Relaxed structures: I4/mmm In(101) on I-42d CuAlS2(101)

16 cells of In(101) on 5 of CuAlS2(101), with [10-1] along [10-1]; the film is strained by +1.5% and −0.3% in the plane and −0.9% along its normal. The learned potential PET-MAD placed the film on the substrate, for up to three pairs of terminations. DFT then relaxed up to 6 Å on each side of the interface, with the rest of the substrate held and the rest of the film rigid, and the same atoms of each slab alone.

The interface (Al40Cu40In80S80), relaxed in r2SCAN+rVV10:
240
Lattice="0 11.7037 0 -13.193 5.8518 0 0 0 44.8" pbc="T T F"
S -11.865 7.478 7.087
S -6.588 7.478 7.087
S -1.311 7.478 7.087
S -9.227 13.33 7.087
S -3.95 13.33 7.087
S -9.247 5.178 8.019
S -3.97 5.178 8.019
S -11.886 11.03 8.019
S -6.609 11.03 8.019
S -1.332 11.03 8.019
Al -3.052 3.203 8.245
Al -10.968 9.055 8.245
Al -5.691 9.055 8.245
Al -0.414 9.055 8.245
Al -8.329 14.907 8.245
Al -13.182 6.825 8.725
Al -7.905 6.825 8.725
Al -2.627 6.825 8.725
Al -10.543 12.676 8.725
Al -5.266 12.676 8.725
S -1.227 2.791 9.428
S -9.143 8.643 9.428
S -3.866 8.643 9.428
S -11.781 14.494 9.428
S -6.504 14.494 9.428
Cu -5.121 4.574 9.888
Cu -13.037 10.426 9.888
Cu -7.759 10.426 9.888
Cu -2.482 10.426 9.888
Cu -10.398 16.278 9.888
S -11.903 6.269 10.542
S -6.626 6.269 10.542
S -1.349 6.269 10.542
S -9.264 12.121 10.542
S -3.987 12.121 10.542
Cu -2.68 2.208 11.091
Cu -10.596 8.059 11.091
Cu -5.319 8.059 11.091
Cu -0.042 8.059 11.091
Cu -7.958 13.911 11.091
S -3.945 4.004 11.768
S -11.861 9.855 11.768
S -6.584 9.855 11.768
S -1.307 9.855 11.768
S -9.222 15.707 11.768
Al -7.916 5.755 12.316
Al -2.639 5.755 12.316
Al -10.554 11.607 12.316
Al -5.277 11.607 12.316
Al 0 11.607 12.316
S -1.284 1.663 12.905
S -9.2 7.515 12.905
S -3.923 7.515 12.905
S -11.839 13.367 12.905
S -6.562 13.367 12.905
Al -5.277 3.424 13.493
Al 0 3.424 13.493
Al -7.916 9.276 13.493
Al -2.639 9.276 13.493
Al -10.554 15.128 13.493
S -6.596 5.169 14.051
S -1.319 5.169 14.051
S -9.235 11.02 14.051
S -3.958 11.02 14.051
S -11.874 16.872 14.051
Cu -10.554 6.945 14.671
Cu -5.277 6.945 14.671
Cu 0 6.945 14.671
Cu -7.916 12.796 14.671
Cu -2.639 12.796 14.671
S -3.993 2.853 15.26
S -11.908 8.705 15.26
S -6.631 8.705 15.26
S -1.354 8.705 15.26
S -9.27 14.557 15.26
Cu -7.916 4.614 15.848
Cu -2.639 4.614 15.848
Cu -10.554 10.466 15.848
Cu -5.277 10.466 15.848
Cu 0 10.466 15.848
S -9.235 6.39 16.468
S -3.958 6.39 16.468
S -11.874 12.242 16.468
S -6.596 12.242 16.468
S -1.319 12.242 16.468
Al 0 2.283 17.026
Al -7.916 8.134 17.026
Al -2.639 8.134 17.026
Al -10.554 13.986 17.026
Al -5.277 13.986 17.026
S -6.562 4.043 17.615
S -1.284 4.043 17.615
S -9.2 9.895 17.615
S -3.923 9.895 17.615
S -11.839 15.747 17.615
Al -10.554 5.803 18.203
Al -5.277 5.803 18.203
Al 0 5.803 18.203
Al -7.916 11.655 18.203
Al -2.639 11.655 18.203
S -11.874 7.548 18.761
S -6.596 7.548 18.761
S -1.319 7.548 18.761
S -9.235 13.4 18.761
S -3.958 13.4 18.761
Cu -2.639 3.472 19.381
Cu -10.554 9.324 19.381
Cu -5.277 9.324 19.381
Cu 0 9.324 19.381
Cu -7.916 15.176 19.381
S -9.254 5.242 19.97
S -3.978 5.239 19.965
S -11.897 11.089 19.98
S -6.62 11.091 19.966
S -1.339 11.088 19.97
Cu -13.161 6.979 20.578
Cu -7.9 6.998 20.586
Cu -2.617 6.986 20.582
Cu -10.53 12.839 20.581
Cu -5.265 12.844 20.58
S -6.596 2.928 21.148
S -1.292 2.915 21.136
S -11.856 14.63 21.138
S -9.235 8.784 21.158
S -3.953 8.768 21.155
Al -5.267 4.652 21.723
Al -13.176 10.493 21.749
Al -7.913 10.518 21.726
Al -2.621 10.488 21.73
Al -10.545 16.361 21.729
S -11.792 6.433 22.333
S -6.517 6.433 22.333
S -1.242 6.421 22.331
S -9.168 12.29 22.344
S -3.874 12.273 22.316
Al -2.549 2.314 22.909
Al -10.5 8.204 22.942
Al -5.221 8.202 22.942
Al -13.113 14.026 22.915
Al -7.874 14.069 22.927
S -3.9 4.068 23.436
S -11.9 9.901 23.538
S -6.596 9.942 23.477
S -1.298 9.898 23.474
S -9.261 15.783 23.512
Cu -5.548 11.905 23.741
Cu -8.17 6.026 23.768
Cu -2.823 6.015 23.871
Cu -10.668 11.777 23.946
Cu -0.055 0.045 23.961
S -1.397 1.695 24.678
S -4.091 7.618 24.738
S -9.272 7.706 24.716
S -11.95 13.461 24.688
S -6.613 13.605 24.681
Cu -5.016 3.429 25.333
Cu -2.529 9.187 25.279
Cu -7.942 9.477 25.313
Cu -10.677 15.255 25.289
Cu -13.071 9.071 25.392
In -9.619 11.141 26.507
In -3.066 5.089 26.646
In -12.341 16.933 26.555
In -2.167 11.372 26.776
In -11.043 8.073 26.919
In -6.392 11.097 26.896
In -9.297 5.111 27.038
In -6.253 5.064 26.953
In -1.006 7.871 27.059
In -12.668 11.072 27.143
In -7.87 13.902 27.183
In -7.177 7.923 27.304
In -4.204 8.988 27.334
In -4.295 13.569 27.321
In -1.202 2.597 27.637
In -10.957 13.897 27.592
In -4.449 6.428 29.357
In -9.338 9.139 29.351
In -6.108 3.181 29.748
In -10.927 6.24 29.686
In -12.704 15.276 29.672
In -7.717 12.009 29.814
In -1.104 12.108 29.846
In -2.96 3.639 29.893
In -7.672 6.11 29.904
In -1.03 6.186 29.893
In -2.607 9.032 29.947
In -10.938 11.859 29.927
In -4.3 11.903 29.907
In -12.518 9.056 29.997
In -6.109 9.196 30.002
In -9.358 15.007 30.016
In -7.659 4.087 32.521
In -4.361 4.087 32.521
In -1.063 4.087 32.521
In -12.607 7.013 32.521
In -9.308 7.013 32.521
In -6.01 7.013 32.521
In -2.712 7.013 32.521
In -10.957 9.938 32.521
In -7.659 9.938 32.521
In -4.361 9.938 32.521
In -1.063 9.938 32.521
In -12.607 12.864 32.521
In -9.308 12.864 32.521
In -6.01 12.864 32.521
In -2.712 12.864 32.521
In -10.957 15.79 32.521
In -4.361 2.156 35.123
In -1.062 2.156 35.123
In -9.308 5.082 35.123
In -6.01 5.082 35.123
In -2.711 5.082 35.123
In -10.957 8.008 35.123
In -7.659 8.008 35.123
In -4.361 8.008 35.123
In -1.062 8.008 35.123
In -12.606 10.934 35.123
In -9.308 10.934 35.123
In -6.01 10.934 35.123
In -2.711 10.934 35.123
In -10.957 13.86 35.123
In -7.659 13.86 35.123
In -12.606 16.786 35.123
In -6.01 3.164 37.814
In -2.712 3.164 37.814
In -10.957 6.09 37.814
In -7.659 6.09 37.814
In -4.361 6.09 37.814
In -1.062 6.09 37.814
In -12.606 9.016 37.814
In -9.308 9.016 37.814
In -6.01 9.016 37.814
In -2.712 9.016 37.814
In -10.957 11.942 37.814
In -7.659 11.942 37.814
In -4.361 11.942 37.814
In -1.062 11.942 37.814
In -12.606 14.868 37.814
In -9.308 14.868 37.814

The strained slab of I4/mmm In(101) alone (In80), relaxed in r2SCAN+rVV10:
80
Lattice="0 11.7037 0 -13.193 5.8518 0 0 0 24" pbc="T T F"
In -4.419 2.373 6.691
In -1.122 2.385 6.691
In -9.361 5.302 6.689
In -6.059 5.301 6.689
In -2.763 5.306 6.689
In -11.016 8.233 6.692
In -7.717 8.224 6.691
In -4.42 8.234 6.691
In -1.119 8.229 6.691
In -12.653 11.158 6.691
In -9.354 11.155 6.689
In -6.061 11.155 6.688
In -2.76 11.157 6.69
In -11.013 14.081 6.691
In -7.718 14.082 6.69
In -12.658 17.01 6.691
In -6.121 3.422 9.397
In -2.828 3.428 9.398
In -7.766 6.346 9.397
In -1.17 6.348 9.398
In -11.066 6.35 9.398
In -4.47 6.356 9.397
In -12.718 9.278 9.398
In -9.42 9.273 9.397
In -6.125 9.279 9.397
In -2.822 9.276 9.397
In -11.063 12.2 9.398
In -7.768 12.204 9.397
In -4.468 12.198 9.398
In -1.171 12.207 9.397
In -12.72 15.127 9.398
In -9.423 15.131 9.398
In -2.775 1.509 11.989
In -7.723 4.435 11.989
In -4.424 4.435 11.989
In -1.126 4.435 11.989
In -12.67 7.361 11.989
In -9.372 7.361 11.989
In -6.073 7.361 11.989
In -2.775 7.361 11.989
In -11.021 10.287 11.989
In -7.723 10.287 11.989
In -4.424 10.287 11.989
In -1.126 10.287 11.989
In -12.67 13.213 11.989
In -9.372 13.213 11.989
In -6.073 13.213 11.989
In -11.021 16.139 11.989
In -4.424 2.505 14.591
In -1.125 2.505 14.591
In -9.371 5.431 14.591
In -6.073 5.431 14.591
In -2.775 5.431 14.591
In -11.02 8.357 14.591
In -7.722 8.357 14.591
In -4.424 8.357 14.591
In -1.125 8.357 14.591
In -12.669 11.283 14.591
In -9.371 11.283 14.591
In -6.073 11.283 14.591
In -2.775 11.283 14.591
In -11.02 14.209 14.591
In -7.722 14.209 14.591
In -12.669 17.134 14.591
In -1.126 0.587 17.282
In -6.073 3.513 17.282
In -2.775 3.513 17.282
In -11.021 6.439 17.282
In -7.722 6.439 17.282
In -4.424 6.439 17.282
In -1.126 6.439 17.282
In -12.67 9.365 17.282
In -9.371 9.365 17.282
In -6.073 9.365 17.282
In -2.775 9.365 17.282
In -11.021 12.291 17.282
In -7.722 12.291 17.282
In -4.424 12.291 17.282
In -12.67 15.216 17.282
In -9.371 15.216 17.282

The interface (Al40Cu40In80S80), relaxed in r2SCAN+rVV10:
240
Lattice="0 11.7037 0 -13.193 5.8518 0 0 0 44.8" pbc="T T F"
S -6.93 3.98 7.008
S -1.652 3.98 7.008
S -9.568 9.832 7.008
S -4.291 9.832 7.008
S -12.207 15.684 7.008
Cu -5.374 2.683 7.617
Cu -0.097 2.684 7.617
Cu -8.013 8.535 7.617
Cu -2.736 8.535 7.617
Cu -10.651 14.387 7.617
Cu -10.88 5.254 8.246
Cu -5.603 5.254 8.246
Cu -0.326 5.254 8.246
Cu -8.242 11.106 8.246
Cu -2.965 11.106 8.246
S -11.763 7.377 8.546
S -6.486 7.377 8.546
S -1.209 7.377 8.546
S -9.125 13.229 8.546
S -3.848 13.229 8.546
Al -2.554 3.387 8.95
Al -10.469 9.239 8.95
Al -5.192 9.239 8.95
Al -13.108 15.091 8.95
Al -7.831 15.091 8.95
S -9.165 5.112 9.664
S -3.888 5.112 9.664
S -11.804 10.964 9.664
S -6.527 10.964 9.664
S -1.249 10.964 9.664
Al -0.009 1.062 10.245
Al -7.925 6.914 10.245
Al -2.648 6.914 10.245
Al -10.564 12.766 10.245
Al -5.286 12.766 10.245
S -1.331 2.801 10.803
S -9.246 8.653 10.803
S -3.969 8.653 10.803
S -11.885 14.505 10.803
S -6.608 14.505 10.803
Cu -5.279 4.571 11.407
Cu -0.001 4.571 11.407
Cu -7.917 10.423 11.407
Cu -2.64 10.423 11.407
Cu -10.556 16.274 11.407
S -11.908 6.326 12.002
S -6.631 6.326 12.002
S -1.354 6.326 12.002
S -9.27 12.177 12.002
S -3.993 12.177 12.002
Cu -2.639 2.234 12.59
Cu -10.554 8.086 12.59
Cu -5.277 8.086 12.59
Cu 0 8.086 12.59
Cu -7.916 13.938 12.59
S -3.958 4.01 13.21
S -11.874 9.862 13.21
S -6.596 9.862 13.21
S -1.319 9.862 13.21
S -9.235 15.714 13.21
Al -7.916 5.755 13.768
Al -2.639 5.755 13.768
Al -10.554 11.607 13.768
Al -5.277 11.607 13.768
Al 0 11.607 13.768
S -1.284 1.663 14.357
S -9.2 7.515 14.357
S -3.923 7.515 14.357
S -11.839 13.367 14.357
S -6.562 13.367 14.357
Al -5.277 3.424 14.945
Al 0 3.424 14.945
Al -7.916 9.276 14.945
Al -2.639 9.276 14.945
Al -10.554 15.128 14.945
S -6.596 5.169 15.503
S -1.319 5.169 15.503
S -9.235 11.02 15.503
S -3.958 11.02 15.503
S -11.874 16.872 15.503
Cu -10.554 6.945 16.123
Cu -5.277 6.945 16.123
Cu 0 6.945 16.123
Cu -7.916 12.796 16.123
Cu -2.639 12.796 16.123
S -3.993 2.853 16.712
S -11.908 8.705 16.712
S -6.631 8.705 16.712
S -1.354 8.705 16.712
S -9.27 14.557 16.712
Cu -7.916 4.614 17.301
Cu -2.639 4.614 17.301
Cu -10.554 10.466 17.301
Cu -5.277 10.466 17.301
Cu 0 10.466 17.301
S -9.235 6.39 17.921
S -3.958 6.39 17.921
S -11.874 12.242 17.921
S -6.596 12.242 17.921
S -1.319 12.242 17.921
Al 0 2.283 18.478
Al -7.916 8.134 18.478
Al -2.639 8.134 18.478
Al -10.554 13.986 18.478
Al -5.277 13.986 18.478
S -6.562 4.043 19.067
S -1.284 4.043 19.067
S -9.2 9.895 19.067
S -3.923 9.895 19.067
S -11.839 15.747 19.067
Al -10.551 5.809 19.66
Al -5.277 5.806 19.658
Al -13.191 11.661 19.653
Al -7.919 11.663 19.655
Al -2.634 11.655 19.658
S -11.892 7.535 20.227
S -6.617 7.53 20.235
S -1.327 7.542 20.221
S -9.247 13.396 20.226
S -3.971 13.382 20.23
Cu -2.642 3.45 20.823
Cu -10.585 9.323 20.802
Cu -5.323 9.332 20.795
Cu -0.007 9.317 20.815
Cu -7.946 15.191 20.809
S -3.971 5.229 21.407
S -9.264 5.261 21.429
S -11.895 11.106 21.409
S -6.645 11.096 21.424
S -1.331 11.092 21.417
Cu -13.137 6.968 22.086
Cu -7.864 6.984 22.12
Cu -2.615 6.977 22.051
Cu -10.496 12.834 22.088
Cu -5.263 12.827 22.069
S -3.974 8.76 22.547
S -6.594 2.93 22.564
S -1.33 2.874 22.609
S -9.259 8.763 22.569
S -11.861 14.623 22.584
Al -0.05 4.667 23.123
Al -2.656 10.492 23.136
Al -10.601 4.715 23.171
Al -5.267 4.66 23.16
Al -7.999 10.551 23.158
S -1.339 6.351 23.837
S -3.925 12.226 23.835
S -11.866 6.412 23.905
S -6.492 6.409 23.884
S -9.192 12.304 23.9
Al -13.169 13.932 24.296
Al -2.561 2.264 24.417
Al -10.522 8.178 24.366
Al -5.186 8.213 24.388
Al -7.846 14.066 24.376
S -9.204 4.146 24.839
S -6.685 9.858 24.83
S -11.873 9.963 24.814
S -3.979 3.988 24.895
S -1.369 9.789 24.863
In -3.508 8.787 26.518
In -11.649 13.147 26.487
In -6.002 14.3 26.467
In -8.775 8.024 26.554
In -7.27 5.463 26.747
In -4.317 11.684 26.777
In -1.534 1.439 26.862
In -0.415 4.222 26.974
In -4.186 5.707 27.134
In -10.506 15.973 27.292
In -11.729 7.108 27.395
In -7.175 10.67 27.406
In -0.478 10.34 27.529
In -10.371 10.531 27.478
In -1.378 6.992 27.632
In -8.773 13.308 27.587
In -4.03 2.621 28.837
In -7.208 8.303 29.485
In -8.864 5.319 29.742
In -3.944 8.648 29.72
In -2.388 11.533 29.8
In -0.634 2.563 29.925
In -12.298 11.289 29.896
In -6.972 14.369 29.889
In -2.48 5.232 29.998
In -5.649 5.614 30.009
In -10.309 8.338 29.953
In -5.508 11.494 30.014
In -10.637 14.141 30.046
In -0.635 8.473 30.117
In -12.119 5.537 30.175
In -8.872 11.333 30.177
In -0.546 0.589 32.611
In -5.493 3.515 32.611
In -2.195 3.515 32.611
In -10.44 6.441 32.611
In -7.142 6.441 32.611
In -3.844 6.441 32.611
In -0.546 6.441 32.611
In -12.089 9.367 32.611
In -8.791 9.367 32.611
In -5.493 9.367 32.611
In -2.195 9.367 32.611
In -10.44 12.293 32.611
In -7.142 12.293 32.611
In -3.844 12.293 32.611
In -12.089 15.219 32.611
In -8.791 15.219 32.611
In -2.194 1.585 35.213
In -7.141 4.511 35.213
In -3.843 4.511 35.213
In -0.545 4.511 35.213
In -12.089 7.437 35.213
In -8.791 7.437 35.213
In -5.492 7.437 35.213
In -2.194 7.437 35.213
In -10.44 10.363 35.213
In -7.141 10.363 35.213
In -3.843 10.363 35.213
In -0.545 10.363 35.213
In -12.089 13.289 35.213
In -8.791 13.289 35.213
In -5.492 13.289 35.213
In -10.44 16.215 35.213
In -3.843 2.593 37.905
In -0.545 2.593 37.905
In -12.089 5.519 37.905
In -8.791 5.519 37.905
In -5.493 5.519 37.905
In -2.194 5.519 37.905
In -10.44 8.445 37.905
In -7.142 8.445 37.905
In -3.843 8.445 37.905
In -0.545 8.445 37.905
In -12.089 11.371 37.905
In -8.791 11.371 37.905
In -5.493 11.371 37.905
In -2.194 11.371 37.905
In -10.44 14.297 37.905
In -7.142 14.296 37.905
